Relaxed structures from a DFT study of these cases:
- a Si dangling bond (backed by two Si and one O) with added F near the interface of Al2O3 on Si(001)
- a Si dangling bond (backed by two Si and one O) near the interface of Al2O3 on Si(001)

They can include metastable forms and reference structures, such as a clean host or a free molecule. Learned potentials proposed many of the starting structures, and made any amorphous part.

A periodic cell (Al54FH3O93Si104), relaxed in HSE06:
255
Lattice="10.8885 0 0 0 10.8885 0 0.0498 0.3116 31.9149" pbc="T T T"
O 1.45 4.217 0.115
O 4.015 7.101 0.134
Si 0.229 5.284 0.549
Si 5.099 5.939 0.533
Si 5.996 10.426 0.507
Si 8.36 2.585 0.553
Si 10.679 0.459 0.676
Si 3.02 8.256 0.738
Si 7.728 8.771 0.672
Si 2.555 3.193 0.774
Si 6.859 1.34 1.846
Si 1.371 6.956 1.828
Si 9.549 4.166 1.891
Si 6.792 6.981 1.859
Si 9.49 9.71 1.896
Si 1.408 1.538 1.986
Si 4.122 4.359 2.003
Si 4.3 9.681 2.011
Si 5.518 2.842 3.166
Si 8.194 5.595 3.177
Si 0.027 8.32 3.185
Si 2.834 0.155 3.251
Si 10.884 2.864 3.339
Si 2.704 5.664 3.327
Si 8.201 0.147 3.356
Si 5.532 8.276 3.386
Si 4.151 1.545 4.607
Si 6.854 4.219 4.56
Si 9.55 6.964 4.571
Si 1.414 9.673 4.566
Si 9.558 1.505 4.697
Si 1.378 4.251 4.655
Si 4.101 6.964 4.688
Si 6.877 9.65 4.713
Si 0.069 0.13 5.972
Si 5.486 0.166 5.995
Si 2.767 2.88 5.975
Si 8.192 2.897 5.994
Si 0.017 5.621 5.979
Si 5.489 5.565 5.958
Si 2.744 8.341 5.994
Si 8.241 8.291 6.02
Si 1.411 1.503 7.338
Si 4.131 4.231 7.332
Si 9.559 4.252 7.348
Si 6.845 6.927 7.341
Si 1.395 6.97 7.349
Si 4.112 9.691 7.35
Si 9.606 9.673 7.347
Si 6.847 1.525 7.361
Si 2.755 0.147 8.714
Si 8.237 0.151 8.693
Si 0.035 2.867 8.689
Si 5.477 2.889 8.703
Si 2.778 5.597 8.685
Si 8.208 5.596 8.718
Si 0.056 8.331 8.717
Si 5.484 8.312 8.688
Si 4.122 1.515 10.04
Si 1.407 4.234 10.032
Si 6.87 9.671 10.039
Si 9.574 1.511 10.088
Si 6.849 4.233 10.069
Si 4.137 6.946 10.068
Si 9.568 6.986 10.054
Si 1.398 9.681 10.096
Si 5.526 0.182 11.362
Si 2.747 2.853 11.388
Si 8.18 2.862 11.438
Si 0.049 5.618 11.367
Si 5.538 5.617 11.44
Si 2.765 8.298 11.421
Si 8.214 8.325 11.438
Si 0.033 0.145 11.475
Si 4.165 4.182 12.691
Si 9.545 4.295 12.703
Si 4.189 9.691 12.671
Si 1.407 1.523 12.811
Si 6.833 1.488 12.834
Si 1.386 6.936 12.78
Si 9.525 9.686 12.849
Si 6.907 6.969 12.852
Si 2.825 5.523 14.006
Si 10.844 2.945 14.054
Si 5.533 8.425 14.1
Si 2.864 10.997 14.057
Si 5.454 2.869 14.162
Si 8.281 5.576 14.222
Si 10.882 8.279 14.16
Si 8.155 0.152 14.269
Si 4.158 6.97 15.259
Si 1.441 4.195 15.357
Si 1.447 9.674 15.356
Si 9.501 1.661 15.515
Si 6.839 4.2 15.528
Si 4.105 1.481 15.553
Si 9.603 6.947 15.679
Si 6.773 9.69 15.709
Si 0.472 0.609 16.393
Si 2.158 2.289 16.558
Si 5.703 5.908 16.641
Si 2.678 8.136 16.609
Si 0.521 5.808 16.755
Si 7.959 2.731 17.038
Si 7.981 8.11 17.019
Si 5.603 0.44 17.084
O 1.572 7.022 17.14
O 6.859 6.92 17.272
O 6.974 1.385 17.5
H 0.162 0.32 17.822
H 4.929 5.357 17.769
O 3.59 8.711 17.795
O 2.177 2.359 18.221
O 0.443 5.047 18.204
O 8.524 8.762 18.385
O 8.285 3.349 18.468
O 5.201 0.384 18.717
Al 1.064 3.627 19.247
Al 1.61 0.855 19.281
O 1.487 10.035 19.286
Al 7.03 0.891 19.402
Al 3.729 8.265 19.453
O 8.786 0.609 19.602
O 2.5 4.667 19.606
O 5.426 7.606 19.618
O 0.345 2.052 19.683
O 5.409 4.7 19.828
Al 1.159 6.045 19.755
O 7.917 5.611 19.862
Al 8.647 9.634 19.927
O 2.243 7.475 19.997
Al 7.636 3.774 20.143
Al 6.256 6.149 20.053
O 10.69 7.202 20.096
O 6.583 2.296 20.309
O 6.91 10.165 20.301
Al 4.447 0.217 20.402
Al 0.854 8.78 20.354
O 2.901 1.057 20.494
Al 9.834 1.599 20.628
Al 3.904 4.424 20.585
O 0.277 4.673 20.572
Al 9.119 6.63 20.703
O 4.288 9.411 20.681
O 10.166 9.622 20.808
Al 6.024 8.724 20.961
O 8.076 8.105 21.079
O 9.07 3.128 21.156
O 4.138 3.028 21.633
O 6.118 6.601 21.798
O 5.235 0.73 21.912
O 10.614 0.924 22.041
O 3.415 5.489 22.017
Al 2.818 1.897 22.054
Al 5.858 2.496 22.061
O 6.935 4.05 22.052
Al 10.44 4.436 22.142
O 1.374 9.198 22.112
O 9.089 5.689 22.229
O 1.539 3.109 22.384
Al 10.643 10.029 22.517
O 6.218 9.136 22.727
Al 4.663 6.461 22.759
O 7.368 1.667 22.905
Al 8.206 8.44 22.884
Al 6.67 10.928 22.905
Al 8.33 3.116 22.962
Al 2.179 4.637 22.984
O 0.725 5.599 23.051
Al 7.227 5.571 23.097
O 9.995 8.298 23.179
O 2.173 0.877 23.319
O 3.987 7.962 23.253
O 8.35 10.211 23.251
O 10.076 3.163 23.431
Al 2.428 8.759 23.406
Al 0.435 1.802 23.502
Al 10.907 6.986 23.941
O 5.295 2.729 23.967
O 5.492 5.563 23.992
O 7.657 7.146 23.956
O 10.75 10.814 24.242
O 7.966 4.347 24.301
Al 4.981 9.174 24.271
O 2.99 4.144 24.45
O 5.729 10.823 24.487
O 1.47 7.83 24.57
Al 4.758 4.199 24.71
O 3.199 9.746 24.716
Al 9.137 10.472 24.835
Al 2.145 0.432 25.076
Al 5.083 1.418 25.084
O 1.052 2.048 25.286
O 10.273 6.142 25.352
Al 8.88 5.062 25.585
Al 7.402 7.679 25.645
O 5.712 8.29 25.64
O 3.451 1.56 25.669
O 8.563 9.036 25.695
Al 2.345 3.126 25.851
O 8.54 0.587 26.183
Al 2.007 8.435 26.192
O 7.738 6.101 26.44
O 1.45 10.218 26.443
O 4.516 4.339 26.484
O 5.874 2 26.566
O 1.862 4.87 26.628
O 3.475 7.431 26.75
O 9.874 4.219 26.803
Al 0.283 5.742 26.915
Al 3.428 5.7 27.066
Al 7.354 1.358 27.184
O 0.803 7.514 27.173
Al 5.199 8.112 27.415
Al 8.236 9.755 27.352
O 2.789 2.865 27.72
Al 4.748 2.859 27.693
O 7.252 8.287 27.661
Al 0.427 10.863 27.753
O 9.947 9.727 27.939
Al 9.666 2.98 27.987
O 7.958 2.647 28.167
Al 7.622 6.592 28.164
O 7.064 10.879 28.226
O 10.604 1.517 28.325
O 5.66 6.539 28.254
O 4.7 9.419 28.385
O 9.433 6.906 28.547
Al 10.648 8.139 28.47
O 0.499 5.239 28.677
O 4.455 1.35 28.796
Al 1.906 4.207 28.762
O 3.332 5.275 28.835
O 1.812 10.972 28.948
Al 2.729 1.569 28.987
O 5.622 3.782 28.959
Al 5.466 10.745 29.132
O 7.967 5.232 29.288
Al 5.011 5.398 29.417
Al 7.305 3.64 29.532
Al 9.816 5.416 29.619
O 9.881 3.515 29.673
O 1.615 2.737 29.829
O 0.574 8.618 29.857
Al 10.853 2.091 30.155
Al 1.405 9.965 30.381
O 5.718 10.887 30.852
O 0.398 0.46 31.034
O 5.521 5.591 31.034
O 7.535 3.18 31.163
O 10.315 5.992 31.174
H 8.202 8.698 31.208
F 3.501 2.817 31.528
O 2.586 9.619 31.537
O 9.778 2.002 31.89

A periodic cell (Al54FH3O93Si104), relaxed in HSE06:
255
Lattice="10.8885 0 0 0 10.8885 0 0.0498 0.3116 31.9149" pbc="T T T"
O 4.066 7.137 0.096
Si 8.386 2.583 0.518
Si 0.266 5.358 0.477
Si 5.14 5.973 0.521
Si 6.034 10.441 0.486
Si 10.696 0.444 0.644
Si 2.611 3.284 0.633
Si 7.769 8.794 0.642
Si 3.072 8.3 0.685
Si 6.881 1.363 1.827
Si 9.629 4.158 1.829
Si 1.427 6.993 1.786
Si 6.84 7.007 1.833
Si 1.443 1.607 1.872
Si 9.515 9.722 1.891
Si 4.124 4.412 1.977
Si 4.337 9.71 1.986
Si 5.527 2.868 3.126
Si 8.26 5.609 3.119
Si 2.866 0.216 3.18
Si 0.059 8.333 3.157
Si 8.223 0.168 3.338
Si 0.051 2.879 3.3
Si 2.717 5.694 3.313
Si 5.566 8.297 3.359
Si 6.892 4.244 4.505
Si 9.586 6.977 4.544
Si 1.45 9.716 4.509
Si 4.174 1.572 4.578
Si 1.404 4.272 4.638
Si 9.597 1.525 4.66
Si 4.134 6.992 4.661
Si 6.902 9.671 4.694
Si 0.1 0.149 5.939
Si 5.527 5.586 5.921
Si 5.509 0.188 5.968
Si 2.796 2.903 5.955
Si 8.222 2.919 5.952
Si 0.042 5.639 5.962
Si 8.271 8.307 5.992
Si 2.774 8.379 5.955
Si 1.438 1.522 7.314
Si 6.877 1.547 7.329
Si 4.167 4.254 7.303
Si 9.581 4.27 7.325
Si 6.873 6.947 7.316
Si 1.426 7 7.316
Si 4.138 9.715 7.328
Si 9.636 9.691 7.318
Si 2.779 0.167 8.694
Si 8.263 0.17 8.665
Si 0.058 2.885 8.666
Si 5.507 2.908 8.679
Si 2.809 5.623 8.654
Si 8.231 5.614 8.698
Si 5.51 8.331 8.665
Si 0.083 8.35 8.693
Si 4.148 1.535 10.02
Si 1.435 4.255 10.004
Si 4.163 6.966 10.049
Si 9.594 7.004 10.033
Si 6.896 9.69 10.017
Si 9.596 1.528 10.068
Si 6.873 4.251 10.052
Si 1.421 9.699 10.078
Si 5.549 0.197 11.345
Si 0.074 5.633 11.347
Si 2.772 2.873 11.369
Si 8.2 2.876 11.422
Si 5.559 5.633 11.425
Si 2.788 8.317 11.405
Si 8.238 8.341 11.42
Si 0.054 0.161 11.457
Si 4.189 4.197 12.681
Si 9.567 4.31 12.685
Si 4.211 9.709 12.659
Si 1.428 1.541 12.793
Si 6.851 1.504 12.822
Si 1.408 6.95 12.763
Si 6.928 6.984 12.838
Si 9.546 9.702 12.834
Si 10.859 2.955 14.039
Si 2.845 5.535 13.994
Si 2.885 11.019 14.047
Si 10.904 8.294 14.144
Si 5.552 8.438 14.089
Si 5.474 2.882 14.162
Si 8.3 5.586 14.207
Si 8.168 0.163 14.256
Si 4.181 6.978 15.249
Si 1.456 4.205 15.342
Si 1.473 9.687 15.341
Si 9.515 1.668 15.503
Si 6.868 4.205 15.53
Si 4.116 1.5 15.559
Si 9.618 6.963 15.658
Si 6.783 9.707 15.704
Si 0.485 0.614 16.378
Si 2.159 2.304 16.562
Si 5.724 5.913 16.638
Si 2.7 8.146 16.6
Si 0.534 5.822 16.733
Si 7.995 8.121 17.004
Si 5.609 0.455 17.097
Si 7.982 2.725 17.052
O 1.584 7.036 17.104
O 6.874 6.934 17.253
O 6.982 1.392 17.505
H 0.165 0.318 17.804
H 4.956 5.355 17.767
O 3.606 8.703 17.799
O 2.146 2.373 18.221
O 0.454 5.061 18.175
O 8.541 8.769 18.364
O 8.336 3.33 18.479
O 5.2 0.397 18.729
Al 1.597 0.862 19.283
Al 0.996 3.64 19.265
O 1.472 10.042 19.282
Al 7.026 0.876 19.427
Al 3.731 8.247 19.459
O 8.779 0.587 19.609
O 5.423 7.579 19.649
O 0.326 2.043 19.702
O 2.427 4.659 19.675
O 5.328 4.714 19.838
Al 1.129 6.053 19.763
O 7.905 5.566 19.888
Al 8.645 9.596 19.93
O 2.232 7.475 19.988
Al 6.243 6.11 20.103
O 10.678 7.221 20.096
Al 7.697 3.738 20.172
O 6.595 2.302 20.314
O 6.915 10.133 20.291
Al 4.419 0.23 20.422
Al 0.847 8.786 20.358
O 2.871 1.067 20.511
O 0.129 4.718 20.516
Al 3.854 4.419 20.629
Al 9.829 1.55 20.654
Al 9.148 6.552 20.733
O 4.278 9.416 20.667
O 10.159 9.618 20.813
Al 6.009 8.721 20.958
O 8.089 8.059 21.08
O 9.091 3.081 21.199
O 4.111 3.011 21.665
O 6.132 6.564 21.837
O 5.265 0.719 21.901
Al 2.702 1.966 22.04
O 10.588 0.888 22.074
Al 5.85 2.494 22.087
O 6.946 4.029 22.071
O 3.417 5.496 22.053
O 1.359 9.189 22.126
Al 10.514 4.357 22.165
O 1.475 3.24 22.255
O 9.104 5.632 22.273
Al 10.608 9.99 22.531
O 6.2 9.12 22.72
Al 4.679 6.439 22.797
O 7.382 1.647 22.92
Al 8.195 8.395 22.88
Al 6.675 10.914 22.897
Al 8.339 3.103 22.995
Al 2.187 4.655 23.023
Al 7.23 5.54 23.128
O 0.731 5.606 23.061
O 9.986 8.274 23.194
O 8.341 10.172 23.231
O 2.071 0.971 23.331
O 3.982 7.934 23.264
Al 2.424 8.729 23.407
O 10.083 3.11 23.494
Al 0.326 1.678 23.623
O 5.334 2.739 23.989
O 5.49 5.533 24.031
Al 10.895 6.964 23.964
O 7.639 7.129 23.982
O 7.97 4.325 24.342
Al 4.97 9.178 24.255
O 10.682 10.8 24.27
O 2.979 4.04 24.444
O 5.769 10.809 24.496
O 1.466 7.823 24.594
O 3.221 9.803 24.603
Al 4.733 4.182 24.759
Al 9.064 10.457 24.838
Al 2.192 0.415 25.072
Al 5.109 1.409 25.078
O 1.016 1.962 25.393
O 10.252 6.136 25.373
O 3.472 1.526 25.616
Al 8.857 5.083 25.619
Al 7.342 7.673 25.664
O 5.643 8.269 25.651
O 8.506 9.031 25.704
Al 2.295 3.103 25.909
O 8.511 0.586 26.19
Al 1.945 8.353 26.248
O 1.47 10.153 26.422
O 4.48 4.372 26.534
O 1.798 4.884 26.504
O 7.701 6.103 26.471
O 5.858 2.006 26.584
O 3.404 7.364 26.842
O 9.856 4.275 26.884
Al 0.288 5.687 26.942
Al 7.334 1.362 27.199
Al 3.276 5.603 27.164
O 0.727 7.477 27.203
Al 5.119 8.078 27.429
Al 8.202 9.748 27.36
O 2.826 2.803 27.654
Al 4.689 2.845 27.692
O 7.201 8.291 27.663
Al 0.421 10.868 27.686
O 9.935 9.732 27.932
Al 9.675 2.986 28.012
O 7.968 2.639 28.187
Al 7.563 6.605 28.189
O 7.039 10.878 28.235
O 10.583 1.505 28.328
O 5.633 6.544 28.318
O 4.657 9.403 28.4
Al 10.603 8.142 28.494
O 9.346 6.959 28.628
O 4.436 1.337 28.838
O 0.51 5.332 28.795
Al 2.701 1.608 28.922
O 1.783 10.995 28.907
O 5.587 3.768 28.966
O 3.257 5.248 29.002
Al 5.431 10.738 29.123
O 7.936 5.21 29.287
Al 4.992 5.376 29.443
Al 7.261 3.624 29.517
Al 9.743 5.449 29.613
O 9.932 3.526 29.695
Al 1.769 4.491 29.657
O 1.615 2.698 29.92
O 0.596 8.59 29.857
Al 10.838 2.027 30.122
Al 1.427 9.961 30.322
O 5.74 10.874 30.842
O 0.382 0.409 31.012
O 7.543 3.175 31.146
O 5.544 5.565 31.053
O 10.261 6.042 31.173
H 8.251 8.725 31.182
F 3.633 2.977 31.421
O 2.622 9.646 31.484
O 1.638 4.683 31.636
O 9.773 1.965 31.858
